Relaxed structures from a DFT study of these cases:
- Mg in place of one W atom in the top plane of the W(110) surface
- Mg in place of one W atom 2.2 Å below the W(110) surface
- Mg in place of one W atom 4.4 Å below the W(110) surface

They can include metastable forms, forms that only their symmetry keeps from distorting, and reference structures, such as a clean host or a free molecule. Many lattices were held, and may come from another functional. Learned potentials proposed many of the starting structures, and made any amorphous part.

A slab (1 Mg and 47 W atoms), relaxed in rev-vdW-DF2 with the first 16 atoms held:
48
Lattice="7.7703 0 0 -2.5901 7.3259 0 0 0 24.7" pbc="T T F"
W 0 0 5.5
W 2.59 0.916 5.5
W 5.18 1.831 5.5
W 0 2.747 5.5
W 2.59 3.663 5.5
W 5.18 4.579 5.5
W 0 5.494 5.5
W 2.59 6.41 5.5
W 3.885 0 7.743
W 6.475 0.916 7.743
W 1.295 1.831 7.743
W 3.885 2.747 7.743
W -1.295 3.663 7.743
W 1.295 4.579 7.743
W 3.885 5.494 7.743
W -1.295 6.41 7.743
W 0.001 -0.001 9.994
W 2.59 0.916 9.985
W 5.179 1.832 9.987
W 0 2.747 9.993
W 2.591 3.662 9.987
W 5.18 4.578 9.985
W -0.001 5.495 9.994
W 2.59 6.41 9.993
W 3.884 0.003 12.228
W 6.48 0.912 12.233
W 1.299 1.831 12.228
W 3.885 2.747 12.232
W 6.472 3.663 12.228
W 1.29 4.582 12.233
W 3.886 5.491 12.228
W -1.295 6.41 12.22
W 2.573 0.891 14.495
W 5.179 1.832 14.465
W 0 2.747 14.474
W 2.591 3.662 14.465
W 5.198 4.603 14.495
W -0.006 5.499 14.483
W 2.59 6.41 14.474
W -2.584 7.322 14.483
W 3.959 0.046 16.616
W 6.52 0.884 16.648
W 1.313 1.917 16.616
W 3.885 2.747 16.637
W 6.457 3.578 16.616
W 1.25 4.611 16.648
W 3.811 5.448 16.616
Mg -1.295 6.41 17.254

A slab (1 Mg and 47 W atoms), relaxed in rev-vdW-DF2 with the first 16 atoms held:
48
Lattice="7.7703 0 0 -2.5901 7.3259 0 0 0 24.7" pbc="T T F"
W 0 0 5.5
W 2.59 0.916 5.5
W 5.18 1.831 5.5
W 0 2.747 5.5
W 2.59 3.663 5.5
W 5.18 4.579 5.5
W 0 5.494 5.5
W 2.59 6.41 5.5
W 3.885 0 7.743
W 6.475 0.916 7.743
W 1.295 1.831 7.743
W 3.885 2.747 7.743
W -1.295 3.663 7.743
W 1.295 4.579 7.743
W 3.885 5.494 7.743
W -1.295 6.41 7.743
W 0.001 0.003 9.985
W 2.59 0.916 10
W 5.179 1.828 9.985
W 0 2.747 9.992
W 2.587 3.661 9.985
W 5.18 4.579 9.982
W 0.003 5.496 9.985
W 2.59 6.41 9.992
W 3.879 0.004 12.218
W 6.475 0.916 12.224
W 1.301 1.827 12.218
W 3.895 2.761 12.246
W -1.279 3.652 12.198
W 1.295 4.579 12.224
W 3.869 5.506 12.198
W -1.305 6.396 12.246
W 0.007 0.031 14.483
W 2.59 0.915 14.478
W 5.173 1.8 14.483
W -0.019 2.76 14.488
W 2.563 3.646 14.483
Mg 5.18 4.579 14.477
W 0.027 5.511 14.483
W 2.609 6.397 14.488
W 3.908 2.779 16.591
W -1.318 6.378 16.591
W 3.865 0.013 16.69
W 6.475 0.916 16.654
W 1.314 1.817 16.69
W -1.222 3.611 16.703
W 1.295 4.578 16.654
W 3.811 5.546 16.703

A slab (1 Mg and 47 W atoms), relaxed in rev-vdW-DF2 with the first 16 atoms held:
48
Lattice="7.7703 0 0 -2.5901 7.3259 0 0 0 24.7" pbc="T T F"
W 0 0 5.5
W 2.59 0.916 5.5
W 5.18 1.831 5.5
W 0 2.747 5.5
W 2.59 3.663 5.5
W 5.18 4.579 5.5
W 0 5.494 5.5
W 2.59 6.41 5.5
W 3.885 0 7.743
W 6.475 0.916 7.743
W 1.295 1.831 7.743
W 3.885 2.747 7.743
W -1.295 3.663 7.743
W 1.295 4.579 7.743
W 3.885 5.494 7.743
W -1.295 6.41 7.743
W 7.748 0.016 9.958
W 2.576 0.895 10.015
W 5.172 1.837 9.979
W 0 2.747 9.991
W 2.598 3.657 9.979
W 5.194 4.599 10.015
W 0.023 5.478 9.958
W 2.59 6.41 9.991
W 3.914 0.019 12.226
W 6.491 0.904 12.224
W 1.303 1.865 12.226
W 3.885 2.747 12.225
W 6.467 3.629 12.226
W 1.279 4.59 12.224
W 3.856 5.475 12.226
Mg -1.295 6.41 12.221
W 7.752 0.012 14.507
W 2.579 0.899 14.454
W 5.175 1.835 14.488
W 0 2.747 14.479
W 2.596 3.658 14.488
W 5.191 4.594 14.454
W 0.018 5.481 14.507
W 2.59 6.41 14.479
W 1.292 1.829 16.646
W 3.885 2.746 16.63
W -1.293 3.663 16.646
W 3.885 5.496 16.646
W 1.295 7.322 16.646
W 6.487 0.906 16.653
W 1.283 4.586 16.653
W -1.295 6.409 16.659
